Relaxed crystal structures

KUVO6 (P21/c), relaxed in r2SCAN:
{"group": "P2_1/c", "cell": {"a": 6.705, "b": 8.347, "c": 10.482, "beta": 102.4}, "sites": [["K", "4e", 0.0354, 0.2103, 0.3414], ["U", "4e", 0.4862, 0.0217, 0.1805], ["V", "4e", 0.3805, 0.6464, 0.9477], ["O", "4e", 0.1426, 0.6276, 0.9488], ["O", "4e", 0.2195, 0.074, 0.135], ["O", "4e", 0.2466, 0.0306, 0.7722], ["O", "4e", 0.4014, 0.7088, 0.7845], ["O", "4e", 0.4588, 0.0617, 0.3951], ["O", "4e", 0.4572, 0.6561, 0.5058]]}

AgUVO6 (P21/c), relaxed in r2SCAN:
{"group": "P2_1/c", "cell": {"a": 6.084, "b": 8.303, "c": 10.44, "beta": 95.36}, "sites": [["Ag", "4e", 0.023, 0.2158, 0.3205], ["U", "4e", 0.4886, 0.0197, 0.1839], ["V", "4e", 0.3684, 0.6493, 0.9617], ["O", "4e", 0.1166, 0.6397, 0.9966], ["O", "4e", 0.2054, 0.0868, 0.1556], ["O", "4e", 0.2275, 0.0492, 0.7833], ["O", "4e", 0.3743, 0.71, 0.7924], ["O", "4e", 0.4497, 0.0616, 0.399], ["O", "4e", 0.4537, 0.6525, 0.509]]}

NaUVO6 (P21/c), relaxed in r2SCAN:
{"group": "P2_1/c", "cell": {"a": 6.074, "b": 8.306, "c": 10.413, "beta": 97.98}, "sites": [["Na", "4e", 0.0234, 0.2068, 0.3137], ["U", "4e", 0.488, 0.0197, 0.1835], ["V", "4e", 0.368, 0.6492, 0.9583], ["O", "4e", 0.1174, 0.6404, 0.9884], ["O", "4e", 0.2027, 0.0828, 0.1492], ["O", "4e", 0.2254, 0.0445, 0.7764], ["O", "4e", 0.3702, 0.7107, 0.7889], ["O", "4e", 0.4412, 0.0628, 0.3978], ["O", "4e", 0.4583, 0.6531, 0.5084]]}

CuUVO6 (P21/c), relaxed in r2SCAN:
{"group": "P2_1/c", "cell": {"a": 7.16, "b": 8.36, "c": 10.426, "beta": 107.29}, "sites": [["Cu", "2a", 0, 0, 0], ["Cu", "2c", 0, 0.5, 0], ["U", "4e", 0.4925, 0.0227, 0.183], ["V", "4e", 0.388, 0.648, 0.9451], ["O", "4e", 0.1561, 0.6252, 0.936], ["O", "4e", 0.2276, 0.0724, 0.1112], ["O", "4e", 0.2529, 0.0228, 0.7466], ["O", "4e", 0.4183, 0.7062, 0.7843], ["O", "4e", 0.4625, 0.0629, 0.3934], ["O", "4e", 0.4507, 0.6529, 0.5029]]}

KCuU2V2O12 (Pc), relaxed in r2SCAN:
{"group": "Pc", "cell": {"a": 7.394, "b": 8.249, "c": 10.471, "beta": 107.42}, "sites": [["K", "2a", 0.0094, 0.0996, 0.3623], ["Cu", "2a", -0.0524, 0.715, 0.46], ["U", "2a", 0.4983, 0.7751, 0.1857], ["U", "2a", 0.5142, 0.7246, 0.8201], ["V", "2a", 0.3795, 0.3971, 0.9414], ["V", "2a", 0.6168, 0.1076, 0.0559], ["O", "2a", 0.154, 0.3774, 0.9287], ["O", "2a", 0.8367, 0.1526, 0.0574], ["O", "2a", 0.2588, 0.8425, 0.1092], ["O", "2a", 0.7583, 0.6628, 0.8797], ["O", "2a", 0.2722, 0.7926, 0.7613], ["O", "2a", 0.7442, 0.7178, 0.2686], ["O", "2a", 0.4086, 0.4541, 0.7818], ["O", "2a", 0.6144, 0.0463, 0.2231], ["O", "2a", 0.4582, 0.8175, 0.3932], ["O", "2a", 0.5211, 0.6915, 0.604], ["O", "2a", 0.4506, 0.4049, 0.5036], ["O", "2a", 0.5736, 0.0968, 0.5039]]}

RbCuU2V2O12 (P21/c), relaxed in r2SCAN:
{"group": "P2_1/c", "cell": {"a": 7.591, "b": 8.319, "c": 10.658, "beta": 88.58}, "sites": [["Rb", "2a", 0, 0, 0], ["Cu", "2c", 0, 0.5, 0], ["U", "4e", 0.4951, 0.0191, 0.1846], ["V", "4e", 0.3983, 0.6479, 0.9649], ["O", "4e", 0.1826, 0.6323, -0.0048], ["O", "4e", 0.2655, 0.0692, 0.1779], ["O", "4e", 0.2752, 0.0318, 0.8137], ["O", "4e", 0.4261, 0.7087, 0.8029], ["O", "4e", 0.482, 0.0567, 0.4006], ["O", "4e", 0.4561, 0.6567, 0.5119]]}

CsCuU2V2O12 (Pc), relaxed in r2SCAN:
{"group": "Pc", "cell": {"a": 7.41, "b": 8.257, "c": 10.533, "beta": 106.94}, "sites": [["Cs", "2a", 0.0007, 0.015, -0.0013], ["Cu", "2a", 0.1183, 0.4776, -0.0028], ["U", "2a", 0.5219, 0.2724, 0.5452], ["U", "2a", 0.5391, 0.2311, 0.1807], ["V", "2a", 0.4247, 0.106, 0.8063], ["V", "2a", 0.6545, 0.3979, 0.9252], ["O", "2a", 0.2077, 0.1375, 0.7945], ["O", "2a", 0.2712, 0.3432, 0.4908], ["O", "2a", 0.2927, 0.2976, 0.1117], ["O", "2a", 0.4365, 0.0413, 0.6416], ["O", "2a", 0.477, 0.0985, 0.3632], ["O", "2a", 0.5237, 0.3075, 0.7601], ["O", "2a", 0.5737, 0.1882, 0.9718], ["O", "2a", 0.5817, 0.4055, 0.3625], ["O", "2a", 0.6209, 0.4593, 0.0822], ["O", "2a", 0.7636, 0.21, 0.6003], ["O", "2a", 0.7807, 0.168, 0.2448], ["O", "2a", 0.8836, 0.384, 0.9468]]}

CsAuU2V2O12 (Pc), relaxed in r2SCAN:
{"group": "Pc", "cell": {"a": 7.575, "b": 8.391, "c": 10.522, "beta": 105.25}, "sites": [["Cs", "2a", 0.0017, 0.0236, 0.007], ["Au", "2a", 0.0662, 0.535, -0.0389], ["U", "2a", 0.5256, 0.2692, 0.5471], ["U", "2a", 0.5449, 0.2275, 0.184], ["V", "2a", 0.4328, 0.1037, 0.8104], ["V", "2a", 0.6359, 0.401, 0.9203], ["O", "2a", 0.2193, 0.1181, 0.8001], ["O", "2a", 0.2735, 0.3122, 0.4867], ["O", "2a", 0.3057, 0.2719, 0.1295], ["O", "2a", 0.4568, 0.0432, 0.6484], ["O", "2a", 0.5023, 0.0926, 0.372], ["O", "2a", 0.5096, 0.3109, 0.7586], ["O", "2a", 0.569, 0.1934, 0.9703], ["O", "2a", 0.5717, 0.4052, 0.3613], ["O", "2a", 0.6018, 0.4615, 0.0768], ["O", "2a", 0.7643, 0.2224, 0.6015], ["O", "2a", 0.7838, 0.179, 0.2395], ["O", "2a", 0.8595, 0.3847, 0.9351]]}

Cs3CuU4V4O24 (P1), relaxed in r2SCAN:
{"group": "P1", "cell": {"a": 7.408, "b": 8.347, "c": 10.554, "alpha": 89.74, "beta": 105.66, "gamma": 89.86}, "sites": [["Cu", "1a", 0.0992, 0.2797, 0.1587], ["Cs", "1a", 0.9633, 0.7363, 0.1391], ["Cs", "1a", 0.967, 0.7741, 0.632], ["Cs", "1a", 0.0318, 0.2774, 0.8299], ["U", "1a", 0.4845, 0.0236, 0.1823], ["U", "1a", 0.5064, 0.5195, 0.3192], ["U", "1a", 0.5157, 0.9785, 0.8198], ["U", "1a", 0.4879, 0.4802, 0.6804], ["V", "1a", 0.4061, 0.6453, 0.9493], ["V", "1a", 0.5987, 0.1458, 0.554], ["V", "1a", 0.6236, 0.3489, 0.0633], ["V", "1a", 0.3832, 0.8537, 0.4397], ["O", "1a", 0.1872, 0.6181, 0.9384], ["O", "1a", 0.8179, 0.125, 0.5684], ["O", "1a", 0.8536, 0.3553, 0.084], ["O", "1a", 0.1639, 0.8717, 0.4254], ["O", "1a", 0.2333, 0.0932, 0.125], ["O", "1a", 0.7472, 0.5782, 0.3804], ["O", "1a", 0.7631, 0.9316, 0.8732], ["O", "1a", 0.2417, 0.4361, 0.6365], ["O", "1a", 0.269, 0.0243, 0.7673], ["O", "1a", 0.7338, 0.5296, 0.7289], ["O", "1a", 0.7261, 0.9665, 0.24], ["O", "1a", 0.2584, 0.4577, 0.2518], ["O", "1a", 0.4256, 0.709, 0.7881], ["O", "1a", 0.579, 0.209, 0.716], ["O", "1a", 0.5815, 0.2899, 0.2176], ["O", "1a", 0.4048, 0.7906, 0.2774], ["O", "1a", 0.4657, 0.0581, 0.3904], ["O", "1a", 0.5507, 0.5594, 0.1115], ["O", "1a", 0.5203, 0.9394, 0.6036], ["O", "1a", 0.4941, 0.4412, 0.9013], ["O", "1a", 0.4488, 0.6541, 0.4991], ["O", "1a", 0.547, 0.1559, 0.9999], ["O", "1a", 0.532, 0.345, 0.4938], ["O", "1a", 0.4647, 0.8449, 0.0078]]}

AgCuU2V2O12 (P21/c), relaxed in r2SCAN:
{"group": "P2_1/c", "cell": {"a": 6.87, "b": 8.495, "c": 10.533, "beta": 95.91}, "sites": [["Ag", "2a", 0, 0, 0], ["Cu", "2c", 0, 0.5, 0], ["U", "4e", 0.4943, 0.0188, 0.1832], ["V", "4e", 0.404, 0.6531, 0.9585], ["O", "4e", 0.1644, 0.6524, 0.9677], ["O", "4e", 0.2294, 0.0454, 0.1516], ["O", "4e", 0.246, 0.0087, 0.7938], ["O", "4e", 0.4474, 0.7092, 0.7982], ["O", "4e", 0.469, 0.0573, 0.3978], ["O", "4e", 0.4776, 0.6565, 0.5112]]}

KCuU2V2O12 (P21/c), relaxed in r2SCANh:
{"group": "P2_1/c", "cell": {"a": 7.317, "b": 8.382, "c": 10.625, "beta": 88.39}, "sites": [["K", "2a", 0, 0, 0], ["Cu", "2c", 0, 0.5, 0], ["U", "4e", 0.494, 0.019, 0.1844], ["V", "4e", 0.4022, 0.6506, 0.9658], ["O", "4e", 0.1793, 0.6438, 0.9954], ["O", "4e", 0.2549, 0.0574, 0.1776], ["O", "4e", 0.2668, 0.0209, 0.816], ["O", "4e", 0.4363, 0.709, 0.804], ["O", "4e", 0.4778, 0.0563, 0.4011], ["O", "4e", 0.4671, 0.6576, 0.5124]]}

NaCuU2V2O12 (P21), relaxed in r2SCANh:
{"group": "P2_1", "cell": {"a": 6.755, "b": 8.534, "c": 10.524, "beta": 87.85}, "sites": [["Na", "2a", -0.0144, 0.0425, 0.7489], ["Cu", "2a", 0.0082, 0.4861, 0.7537], ["U", "2a", 0.4839, 0.0206, 0.9338], ["U", "2a", 0.5021, 0.9824, 0.5681], ["V", "2a", 0.4206, 0.6528, 0.7179], ["V", "2a", 0.602, 0.343, 0.7832], ["O", "2a", 0.1807, 0.6441, 0.7491], ["O", "2a", 0.8452, 0.3209, 0.7559], ["O", "2a", 0.2223, 0.0414, 0.9215], ["O", "2a", 0.765, 0.9671, 0.5744], ["O", "2a", 0.2389, 0.0035, 0.5777], ["O", "2a", 0.7466, 0.9994, 0.9306], ["O", "2a", 0.4613, 0.7091, 0.5549], ["O", "2a", 0.5479, 0.2921, 0.9459], ["O", "2a", 0.4466, 0.0559, 0.1526], ["O", "2a", 0.5126, 0.9434, 0.3503], ["O", "2a", 0.4885, 0.6598, 0.2624], ["O", "2a", 0.5146, 0.3427, 0.2351]]}

KCuU2V2O12 (P21/c), relaxed in r2SCAN:
{"group": "P2_1/c", "cell": {"a": 7.33, "b": 8.401, "c": 10.631, "beta": 88.36}, "sites": [["K", "2a", 0, 0, 0], ["Cu", "2c", 0, 0.5, 0], ["U", "4e", 0.4939, 0.019, 0.1845], ["V", "4e", 0.4016, 0.6505, 0.9656], ["O", "4e", 0.1774, 0.6433, 0.9955], ["O", "4e", 0.2534, 0.0582, 0.1775], ["O", "4e", 0.2656, 0.0216, 0.816], ["O", "4e", 0.4355, 0.7091, 0.8031], ["O", "4e", 0.4776, 0.0565, 0.4007], ["O", "4e", 0.4663, 0.6572, 0.5124]]}

KCuU2V2O12 (Pc), relaxed in r2SCAN:
{"group": "Pc", "cell": {"a": 6.973, "b": 8.24, "c": 10.474, "beta": 103.68}, "sites": [["K", "2a", 0.0032, 0.0326, 0.021], ["Cu", "2a", 0.13, 0.466, 0.0031], ["U", "2a", 0.5261, 0.2704, 0.5457], ["U", "2a", 0.5431, 0.2282, 0.1826], ["V", "2a", 0.4124, 0.1054, 0.8103], ["V", "2a", 0.6568, 0.3942, 0.9198], ["O", "2a", 0.1863, 0.1304, 0.8132], ["O", "2a", 0.2648, 0.3393, 0.4957], ["O", "2a", 0.2831, 0.2937, 0.1241], ["O", "2a", 0.4234, 0.0416, 0.644], ["O", "2a", 0.4756, 0.0985, 0.3656], ["O", "2a", 0.5111, 0.3087, 0.7599], ["O", "2a", 0.5715, 0.1851, 0.9705], ["O", "2a", 0.5939, 0.4046, 0.3616], ["O", "2a", 0.6267, 0.4581, 0.0798], ["O", "2a", 0.7777, 0.2029, 0.5918], ["O", "2a", 0.7943, 0.1593, 0.2353], ["O", "2a", 0.8937, 0.3655, 0.9312]]}

KCuU2V2O12 (Pc), relaxed in r2SCAN:
{"group": "Pc", "cell": {"a": 7.138, "b": 8.001, "c": 10.425, "beta": 104.07}, "sites": [["K", "2a", 0.0509, -0.0178, 0.3649], ["Cu", "2a", -0.1272, 0.6006, 0.4353], ["U", "2a", 0.4979, 0.7822, 0.1815], ["U", "2a", 0.5294, 0.723, 0.8242], ["V", "2a", 0.3677, 0.3944, 0.9415], ["V", "2a", 0.636, 0.1206, 0.0527], ["O", "2a", 0.14, 0.3663, 0.9365], ["O", "2a", 0.8441, 0.1889, 0.0316], ["O", "2a", 0.261, 0.8679, 0.1154], ["O", "2a", 0.7704, 0.6239, 0.8836], ["O", "2a", 0.2939, 0.8161, 0.7768], ["O", "2a", 0.7424, 0.7056, 0.2472], ["O", "2a", 0.396, 0.4543, 0.7805], ["O", "2a", 0.6498, 0.0538, 0.223], ["O", "2a", 0.4527, 0.8223, 0.3946], ["O", "2a", 0.52, 0.6857, 0.6039], ["O", "2a", 0.4352, 0.3982, 0.5012], ["O", "2a", 0.6039, 0.0948, 0.5044]]}
